Relaxed structures from a DFT study of Se on Si's site at the coherent twin boundary on (111) in SiC (F-43m)

They can include metastable forms and reference structures, such as a clean host or a free molecule. Learned potentials proposed many of the starting structures, and made any amorphous part.

A guest at one site (C168SeSi167), relaxed in r2SCAN:
336
Lattice="9.2414 -5.3355 0 0 10.671 0 0 0 35.2273" pbc="T T T"
C 7.7 -2.669 1.876
C 3.079 -0.001 1.877
C 6.16 -0.001 1.877
C 9.24 -0.001 1.876
C 1.539 2.667 1.877
C 4.62 2.667 1.877
C 7.7 2.667 1.876
C 3.079 5.334 1.877
C 6.16 5.334 1.876
C 9.24 5.334 1.876
C 1.539 8.002 1.876
C 4.619 8.002 1.876
Si 9.24 -3.558 2.503
Si 4.619 -0.89 2.504
Si 7.7 -0.89 2.503
Si 3.079 1.777 2.504
Si 6.16 1.777 2.504
Si 9.24 1.777 2.502
Si 1.539 4.445 2.504
Si 4.62 4.445 2.504
Si 7.7 4.445 2.504
Si 3.079 7.113 2.503
Si 6.16 7.113 2.502
Si 1.539 9.78 2.503
C 9.24 -3.558 4.389
C 4.619 -0.891 4.391
C 7.7 -0.89 4.39
C 3.079 1.777 4.391
C 6.16 1.777 4.391
C 1.539 4.445 4.391
C 4.62 4.445 4.391
C 7.7 4.445 4.391
C -0.001 7.113 4.388
C 3.079 7.113 4.39
C 6.16 7.113 4.388
C 1.539 9.78 4.389
Si 6.16 -1.78 5.016
Si 9.24 -1.78 5.017
Si 1.538 0.887 5.015
Si 4.619 0.888 5.017
Si 7.701 0.888 5.015
Si 3.079 3.556 5.017
Si 6.16 3.556 5.018
Si 9.24 3.555 5.017
Si 1.539 6.224 5.016
Si 4.62 6.225 5.015
Si 7.699 6.224 5.017
Si 3.079 8.891 5.017
C 6.161 -1.781 6.902
C 9.239 -1.78 6.903
C 1.536 0.887 6.899
C 4.62 0.887 6.905
C 7.703 0.888 6.901
C 3.078 3.557 6.905
C 6.16 3.556 6.905
C 9.24 3.554 6.902
C 1.538 6.225 6.902
C 4.621 6.226 6.901
C 7.699 6.224 6.902
C 3.079 8.891 6.903
Si 4.62 -2.667 7.537
Si 7.7 -2.67 7.538
Si 3.073 -0.002 7.533
Si 6.166 -0.003 7.529
Si 1.535 2.662 7.533
Si 4.62 2.667 7.532
Si 7.701 2.666 7.537
Si 0 5.334 7.537
Si 3.081 5.341 7.529
Si 6.16 5.336 7.537
Si 9.237 5.333 7.536
Si 1.538 8.003 7.538
C 4.621 -2.666 9.43
C 7.701 -2.67 9.431
C 3.073 -0.003 9.425
C 6.172 -0.005 9.42
C 1.534 2.662 9.425
C 4.617 2.665 9.432
C 7.701 2.665 9.429
C 0.002 5.334 9.43
C 3.083 5.347 9.42
C 6.159 5.336 9.429
C 9.236 5.332 9.421
C 1.538 8.004 9.431
Si 4.62 0.87 10.005
Si 3.064 3.565 10.005
Si 3.079 -1.778 10.059
Si 6.163 -1.782 10.056
Si 1.534 0.885 10.076
Si 7.707 0.89 10.06
Si 0 3.555 10.059
Si 6.166 3.559 10.054
Si 9.239 3.559 10.06
Si 1.539 6.228 10.056
Si 4.624 6.229 10.06
Si 7.702 6.221 10.06
C 6.171 -1.784 11.946
C 9.235 -1.783 11.946
C 4.737 0.793 11.878
C 1.483 0.855 11.925
C 7.72 0.886 11.948
C 9.24 3.55 11.947
C 6.171 3.562 11.936
C 3.056 3.705 11.878
C 1.541 6.235 11.946
C 4.628 6.242 11.948
C 7.695 6.226 11.947
C 3.074 8.888 11.946
Si 6.169 -3.557 12.576
Si 1.537 -0.875 12.57
Si 4.619 -0.943 12.575
Si 7.701 -0.891 12.578
Si 0.011 1.768 12.57
Si 6.196 1.793 12.587
Si 1.494 4.471 12.575
Si 4.652 4.469 12.587
Si 7.71 4.451 12.57
Si 0.005 7.12 12.576
Si 3.08 7.114 12.578
Se 3.483 2.011 12.744
C 6.159 -3.556 14.466
C 9.231 -3.56 14.464
C 4.615 -0.89 14.463
C 7.698 -0.892 14.465
C 6.17 1.769 14.474
C 1.537 4.441 14.463
C 7.698 4.444 14.464
C 4.617 4.458 14.474
C 0 7.111 14.466
C 3.077 7.112 14.465
C 1.533 9.773 14.464
C 3.051 1.761 14.632
Si 7.695 -2.669 15.092
Si 3.062 -0.047 15.121
Si 6.164 -0.004 15.098
Si 9.234 0.001 15.096
Si 1.491 2.674 15.121
Si 4.65 2.684 15.109
Si 7.707 2.665 15.1
Si 3.079 5.339 15.098
Si 6.162 5.34 15.1
Si 9.24 5.334 15.093
Si 1.537 7.998 15.092
Si 4.618 7.995 15.096
C 7.7 -2.668 16.983
C 0.001 0 16.983
C 3.083 -0.008 16.998
C 6.159 -0.002 16.984
C 9.239 0 16.983
C 1.535 2.673 16.998
C 4.631 2.673 16.999
C 7.703 2.669 16.986
C 3.078 5.334 16.984
C 6.164 5.335 16.986
C 1.541 8.001 16.983
C 4.62 8 16.983
Si 7.703 -4.446 17.613
Si 6.159 -1.78 17.612
Si 9.236 -1.775 17.62
Si 1.539 0.888 17.615
Si 4.624 0.89 17.616
Si 7.699 0.89 17.611
Si 3.083 3.559 17.616
Si 6.167 3.56 17.622
Si 1.539 6.223 17.612
Si 4.621 6.222 17.611
Si 0.001 8.893 17.613
Si 3.081 8.885 17.62
C 7.702 -4.446 19.5
C 6.16 -1.78 19.499
C 9.238 -1.778 19.504
C 1.54 0.888 19.501
C 4.621 0.888 19.502
C 7.7 0.889 19.499
C 3.08 3.557 19.502
C 6.164 3.558 19.506
C 1.539 6.223 19.499
C 4.62 6.223 19.499
C 0.001 8.892 19.5
C 3.08 8.889 19.504
Si 4.62 -0.891 20.128
Si 7.699 -0.889 20.129
Si -0.001 1.778 20.129
Si 3.081 1.778 20.128
Si 6.161 1.779 20.129
Si 1.539 4.446 20.128
Si 4.621 4.445 20.129
Si 7.703 4.447 20.13
Si -0.001 7.113 20.127
Si 3.08 7.111 20.129
Si 6.161 7.113 20.127
Si 1.54 9.78 20.129
C 1.54 -0.89 22.015
C 4.62 -0.891 22.015
C 7.7 -0.89 22.015
C 0 1.778 22.015
C 3.08 1.778 22.015
C 6.161 1.778 22.015
C 1.54 4.446 22.015
C 4.62 4.446 22.015
C 7.702 4.446 22.016
C -0.001 7.113 22.014
C 3.08 7.112 22.015
C 6.16 7.113 22.014
Si 7.7 -2.669 22.641
Si 0 -0.001 22.642
Si 3.08 -0.001 22.642
Si 6.16 -0.001 22.642
Si 1.54 2.667 22.642
Si 4.62 2.667 22.642
Si 7.701 2.667 22.642
Si -0.001 5.335 22.641
Si 3.08 5.334 22.642
Si 6.161 5.335 22.642
Si 1.54 8.002 22.641
Si 4.62 8.002 22.641
C 7.7 -2.669 24.527
C 0 -0.001 24.528
C 3.08 -0.001 24.528
C 6.16 -0.001 24.528
C 1.54 2.667 24.528
C 4.62 2.667 24.528
C 7.701 2.667 24.528
C -0.001 5.335 24.527
C 3.08 5.334 24.528
C 6.161 5.335 24.528
C 1.54 8.002 24.527
C 4.62 8.002 24.527
Si 6.16 -1.779 25.159
Si 1.54 0.888 25.159
Si 4.62 0.888 25.159
Si 7.7 0.888 25.159
Si -0.001 3.556 25.159
Si 3.08 3.556 25.159
Si 6.16 3.556 25.159
Si 1.54 6.224 25.159
Si 4.62 6.224 25.159
Si 7.701 6.224 25.159
Si 0 8.892 25.159
Si 3.08 8.891 25.159
C 6.16 -1.78 27.051
C 1.54 0.888 27.051
C 4.62 0.888 27.051
C 7.7 0.888 27.051
C -0.001 3.556 27.051
C 3.08 3.556 27.051
C 6.16 3.556 27.051
C 1.539 6.224 27.051
C 4.62 6.224 27.051
C 7.7 6.224 27.051
C -0.001 8.892 27.051
C 3.08 8.892 27.051
Si 7.7 -2.669 27.676
Si 3.08 -0.001 27.676
Si 6.16 -0.001 27.676
Si 1.54 2.667 27.676
Si 4.62 2.667 27.676
Si 7.7 2.667 27.676
Si -0.001 5.335 27.676
Si 3.08 5.335 27.676
Si 6.16 5.335 27.676
Si 1.54 8.002 27.676
Si 4.62 8.002 27.676
Si -0.001 10.67 27.676
C 7.7 -2.669 29.562
C 3.08 -0.001 29.562
C 6.16 -0.001 29.562
C 1.539 2.667 29.562
C 4.62 2.667 29.562
C 7.7 2.667 29.562
C -0.001 5.335 29.562
C 3.08 5.335 29.562
C 6.16 5.335 29.562
C 1.539 8.002 29.562
C 4.62 8.002 29.562
C -0.001 10.67 29.562
Si 4.62 -0.89 30.19
Si 7.7 -0.89 30.19
Si -0.001 1.778 30.19
Si 3.08 1.778 30.19
Si 6.16 1.777 30.19
Si 1.539 4.445 30.19
Si 4.62 4.445 30.19
Si 7.7 4.445 30.19
Si -0.001 7.113 30.19
Si 3.08 7.113 30.19
Si 6.16 7.113 30.19
Si 1.539 9.781 30.19
C 9.24 -3.558 32.076
C 4.62 -0.89 32.076
C 7.7 -0.89 32.076
C 3.079 1.777 32.076
C 6.16 1.777 32.076
C 9.24 1.777 32.076
C 1.539 4.445 32.076
C 4.62 4.445 32.076
C 7.7 4.445 32.076
C 3.079 7.113 32.076
C 6.16 7.113 32.076
C 1.539 9.781 32.076
Si 6.16 -1.779 32.703
Si 9.24 -1.78 32.703
Si 1.539 0.888 32.703
Si 4.62 0.888 32.703
Si 7.7 0.888 32.703
Si 3.079 3.556 32.703
Si 6.16 3.556 32.703
Si 9.24 3.556 32.703
Si 1.539 6.224 32.703
Si 4.62 6.224 32.703
Si 7.7 6.224 32.703
Si 3.079 8.892 32.703
C 6.16 -1.779 34.59
C 9.24 -1.78 34.59
C 1.539 0.888 34.59
C 4.62 0.888 34.59
C 7.7 0.888 34.59
C 3.079 3.556 34.59
C 6.16 3.556 34.59
C 9.24 3.556 34.59
C 1.539 6.224 34.59
C 4.62 6.224 34.59
C 7.7 6.224 34.59
C 3.079 8.892 34.59
Si 7.7 -2.669 35.217
Si 3.079 -0.001 35.217
Si 6.16 -0.001 35.217
Si 9.24 -0.001 35.217
Si 1.539 2.667 35.217
Si 4.62 2.667 35.217
Si 7.7 2.667 35.217
Si 3.079 5.334 35.217
Si 6.16 5.334 35.217
Si 9.24 5.334 35.217
Si 1.539 8.002 35.217
Si 4.619 8.002 35.217

A guest at one site (C168SeSi167), relaxed in r2SCAN:
336
Lattice="9.2414 -5.3355 0 0 10.671 0 0 0 35.2273" pbc="T T T"
C 4.623 -2.668 1.874
C 7.704 -2.668 1.875
C 0.002 0 1.875
C 3.083 0 1.875
C 6.164 0 1.875
C 1.543 2.668 1.875
C 4.623 2.667 1.875
C 7.704 2.668 1.874
C 0.002 5.335 1.875
C 3.083 5.335 1.875
C 6.163 5.335 1.875
C 1.543 8.003 1.875
Si 6.163 -3.557 2.501
Si 1.543 -0.89 2.502
Si 4.623 -0.89 2.502
Si 7.704 -0.89 2.503
Si 0.002 1.778 2.503
Si 3.083 1.778 2.502
Si 6.164 1.778 2.502
Si 1.543 4.446 2.503
Si 4.623 4.446 2.502
Si 7.704 4.446 2.502
Si 0.002 7.114 2.501
Si 3.083 7.114 2.502
C 6.163 -3.557 4.387
C 1.543 -0.89 4.39
C 4.623 -0.89 4.388
C 7.704 -0.89 4.389
C 0.002 1.778 4.39
C 3.083 1.778 4.39
C 6.164 1.778 4.388
C 1.543 4.446 4.39
C 4.623 4.446 4.39
C 7.704 4.446 4.389
C 0.002 7.114 4.387
C 3.083 7.114 4.389
Si 7.702 -4.446 5.014
Si 3.083 -1.779 5.016
Si 6.163 -1.779 5.016
Si 1.543 0.889 5.016
Si 4.624 0.888 5.014
Si 7.704 0.889 5.016
Si 0.002 3.557 5.017
Si 3.083 3.557 5.016
Si 6.164 3.557 5.016
Si 1.542 6.226 5.014
Si 4.624 6.225 5.015
Si 0.002 8.891 5.015
C 7.701 -4.446 6.9
C 3.084 -1.779 6.902
C 6.164 -1.78 6.901
C 1.543 0.888 6.904
C 4.626 0.887 6.898
C 7.705 0.89 6.901
C 0.002 3.557 6.904
C 3.084 3.558 6.904
C 6.164 3.556 6.902
C 1.541 6.227 6.9
C 4.624 6.226 6.901
C 0.002 8.891 6.901
Si 4.624 -2.667 7.537
Si 7.702 -2.669 7.536
Si 3.089 -0.001 7.532
Si 6.167 -0.002 7.535
Si 1.542 2.668 7.531
Si 4.627 2.663 7.532
Si 7.703 2.666 7.537
Si 0.003 5.337 7.536
Si 3.082 5.342 7.528
Si 6.162 5.335 7.536
Si 9.238 5.333 7.528
Si 1.543 8.005 7.536
C 4.624 -2.666 9.43
C 7.703 -2.67 9.428
C 3.09 -0.002 9.423
C 6.168 -0.003 9.419
C 1.545 2.666 9.431
C 4.628 2.662 9.424
C 7.703 2.666 9.43
C 0.004 5.337 9.428
C 3.08 5.348 9.419
C 6.16 5.335 9.429
C 9.232 5.332 9.42
C 1.542 8.006 9.429
Si 1.543 0.871 10.004
Si 3.098 3.566 10.004
Si 3.084 -1.777 10.057
Si 6.165 -1.775 10.059
Si 9.238 -1.775 10.053
Si 4.629 0.886 10.075
Si 7.701 0.886 10.059
Si 6.163 3.555 10.057
Si 1.538 6.23 10.058
Si 4.623 6.228 10.055
Si 7.697 6.226 10.058
Si -0.001 8.89 10.055
C 3.088 -1.782 11.944
C 6.164 -1.785 11.946
C 9.233 -1.772 11.934
C 1.425 0.795 11.877
C 4.682 0.855 11.923
C 7.71 0.892 11.946
C 6.169 3.553 11.944
C 9.233 3.553 11.945
C 3.106 3.706 11.877
C 1.534 6.243 11.946
C 4.621 6.236 11.945
C 7.683 6.223 11.946
Si 6.157 -3.55 12.575
Si 9.207 -3.541 12.586
Si 4.625 -0.874 12.568
Si 7.694 -0.884 12.569
Si 6.151 1.768 12.568
Si 9.235 1.78 12.575
Si 7.702 4.446 12.576
Si 1.51 4.47 12.586
Si 4.668 4.472 12.574
Si 3.082 7.115 12.576
Si 1.543 9.73 12.574
Se 2.678 2.013 12.743
C 9.233 -3.565 14.473
C 1.547 -0.889 14.462
C 4.629 -0.897 14.463
C 7.705 -0.89 14.463
C 6.172 1.777 14.462
C 4.625 4.442 14.462
C 7.705 4.444 14.464
C 1.544 4.46 14.473
C 0.003 7.117 14.464
C 3.085 7.114 14.464
C 6.162 7.112 14.465
C 3.11 1.763 14.63
Si 7.696 -2.669 15.098
Si 3.1 -0.046 15.12
Si 6.163 0 15.092
Si 1.511 2.686 15.108
Si 4.671 2.675 15.12
Si 7.708 2.668 15.091
Si 0 5.342 15.098
Si 3.083 5.34 15.097
Si 6.169 5.337 15.095
Si 9.24 5.333 15.097
Si 1.544 7.997 15.095
Si 4.625 7.999 15.091
C 4.621 -2.668 16.982
C 7.7 -2.665 16.985
C 0.003 -0.001 16.983
C 3.079 -0.006 16.997
C 6.161 0.001 16.981
C 9.239 0.001 16.985
C 1.531 2.674 16.998
C 4.626 2.674 16.997
C 7.703 2.669 16.982
C 3.084 5.336 16.983
C 6.164 5.337 16.982
C 1.542 8.002 16.982
Si 7.704 -4.444 17.61
Si 6.16 -1.777 17.611
Si 9.236 -1.774 17.62
Si 1.538 0.891 17.615
Si 4.623 0.889 17.613
Si 7.701 0.891 17.611
Si 3.079 3.56 17.615
Si 6.168 3.562 17.619
Si 1.541 6.223 17.61
Si 4.623 6.225 17.611
Si 0.002 8.892 17.611
Si 3.08 8.886 17.619
C 7.703 -4.446 19.498
C 6.161 -1.778 19.499
C 9.239 -1.776 19.505
C 1.541 0.889 19.501
C 4.622 0.89 19.5
C 7.701 0.891 19.499
C 3.082 3.558 19.501
C 6.165 3.559 19.502
C 1.542 6.224 19.498
C 4.623 6.225 19.498
C 0.002 8.893 19.498
C 3.082 8.89 19.502
Si 6.162 -3.556 20.126
Si 1.541 -0.889 20.127
Si 4.622 -0.889 20.128
Si 7.7 -0.887 20.128
Si 0.001 1.78 20.128
Si 3.081 1.779 20.127
Si 6.162 1.779 20.127
Si 1.54 4.447 20.128
Si 4.622 4.447 20.127
Si 7.704 4.447 20.128
Si 0.001 7.114 20.126
Si 3.082 7.112 20.128
C 6.162 -3.557 22.013
C 1.542 -0.889 22.014
C 4.622 -0.889 22.014
C 7.701 -0.888 22.015
C 0.001 1.779 22.014
C 3.082 1.779 22.013
C 6.162 1.779 22.014
C 1.541 4.447 22.014
C 4.622 4.447 22.014
C 7.703 4.447 22.014
C 0.001 7.114 22.013
C 3.082 7.113 22.014
Si 4.622 -2.668 22.64
Si 7.702 -2.667 22.64
Si 0.002 0 22.641
Si 3.082 0 22.64
Si 6.162 0.001 22.641
Si 1.541 2.668 22.64
Si 4.622 2.668 22.64
Si 7.703 2.668 22.64
Si 0.001 5.336 22.64
Si 3.082 5.335 22.641
Si 6.163 5.336 22.64
Si 1.542 8.003 22.64
C 4.622 -2.668 24.526
C 7.702 -2.667 24.526
C 0.002 0 24.527
C 3.082 0 24.526
C 6.162 0 24.527
C 1.542 2.668 24.526
C 4.622 2.668 24.526
C 7.703 2.668 24.526
C 0.001 5.336 24.526
C 3.082 5.336 24.527
C 6.163 5.336 24.526
C 1.542 8.003 24.526
Si 7.703 -4.446 25.158
Si 3.082 -1.778 25.158
Si 6.162 -1.778 25.158
Si 1.542 0.889 25.158
Si 4.622 0.89 25.158
Si 7.703 0.89 25.158
Si 0.001 3.557 25.158
Si 3.082 3.557 25.158
Si 6.162 3.557 25.158
Si 1.542 6.225 25.158
Si 4.622 6.225 25.158
Si 0.002 8.893 25.158
C 7.703 -4.446 27.05
C 3.082 -1.778 27.05
C 6.163 -1.778 27.05
C 1.542 0.889 27.05
C 4.622 0.889 27.05
C 7.703 0.889 27.05
C 0.002 3.557 27.05
C 3.082 3.557 27.05
C 6.163 3.557 27.05
C 1.542 6.225 27.05
C 4.622 6.225 27.05
C 0.002 8.893 27.05
Si 4.622 -2.668 27.675
Si 7.703 -2.668 27.675
Si 0.002 0 27.675
Si 3.082 0 27.675
Si 6.163 0 27.675
Si 1.542 2.668 27.675
Si 4.622 2.668 27.675
Si 7.703 2.668 27.675
Si 0.002 5.336 27.675
Si 3.082 5.336 27.675
Si 6.163 5.336 27.675
Si 1.542 8.003 27.675
C 4.623 -2.668 29.561
C 7.703 -2.668 29.561
C 0.002 0 29.561
C 3.082 0 29.561
C 6.163 0 29.561
C 1.542 2.668 29.561
C 4.623 2.668 29.561
C 7.703 2.668 29.561
C 0.002 5.335 29.561
C 3.082 5.335 29.561
C 6.163 5.335 29.561
C 1.542 8.003 29.561
Si 6.163 -3.557 30.189
Si 1.542 -0.889 30.189
Si 4.623 -0.889 30.189
Si 7.703 -0.889 30.189
Si 0.002 1.778 30.189
Si 3.082 1.778 30.189
Si 6.163 1.778 30.189
Si 1.542 4.446 30.189
Si 4.623 4.446 30.189
Si 7.703 4.446 30.189
Si 0.002 7.114 30.189
Si 3.082 7.114 30.189
C 6.163 -3.557 32.075
C 1.542 -0.889 32.075
C 4.623 -0.889 32.075
C 7.703 -0.889 32.075
C 0.002 1.778 32.075
C 3.083 1.778 32.075
C 6.163 1.778 32.075
C 1.542 4.446 32.075
C 4.623 4.446 32.075
C 7.703 4.446 32.075
C 0.002 7.114 32.075
C 3.083 7.114 32.075
Si 7.703 -4.446 32.702
Si 3.083 -1.779 32.702
Si 6.163 -1.779 32.702
Si 1.542 0.889 32.702
Si 4.623 0.889 32.702
Si 7.703 0.889 32.702
Si 0.002 3.557 32.702
Si 3.083 3.557 32.702
Si 6.163 3.557 32.702
Si 1.542 6.225 32.702
Si 4.623 6.225 32.702
Si 0.002 8.892 32.702
C 7.703 -4.447 34.589
C 3.083 -1.779 34.589
C 6.163 -1.779 34.589
C 1.543 0.889 34.589
C 4.623 0.889 34.589
C 7.704 0.889 34.589
C 0.002 3.557 34.589
C 3.083 3.557 34.589
C 6.163 3.557 34.589
C 1.543 6.225 34.589
C 4.623 6.224 34.589
C 0.002 8.892 34.589
Si 4.623 -2.668 35.215
Si 7.704 -2.668 35.216
Si 0.002 0 35.216
Si 3.083 0 35.216
Si 6.163 0 35.216
Si 1.543 2.668 35.216
Si 4.623 2.668 35.216
Si 7.703 2.668 35.215
Si 0.002 5.335 35.216
Si 3.083 5.335 35.216
Si 6.163 5.335 35.216
Si 1.543 8.003 35.216
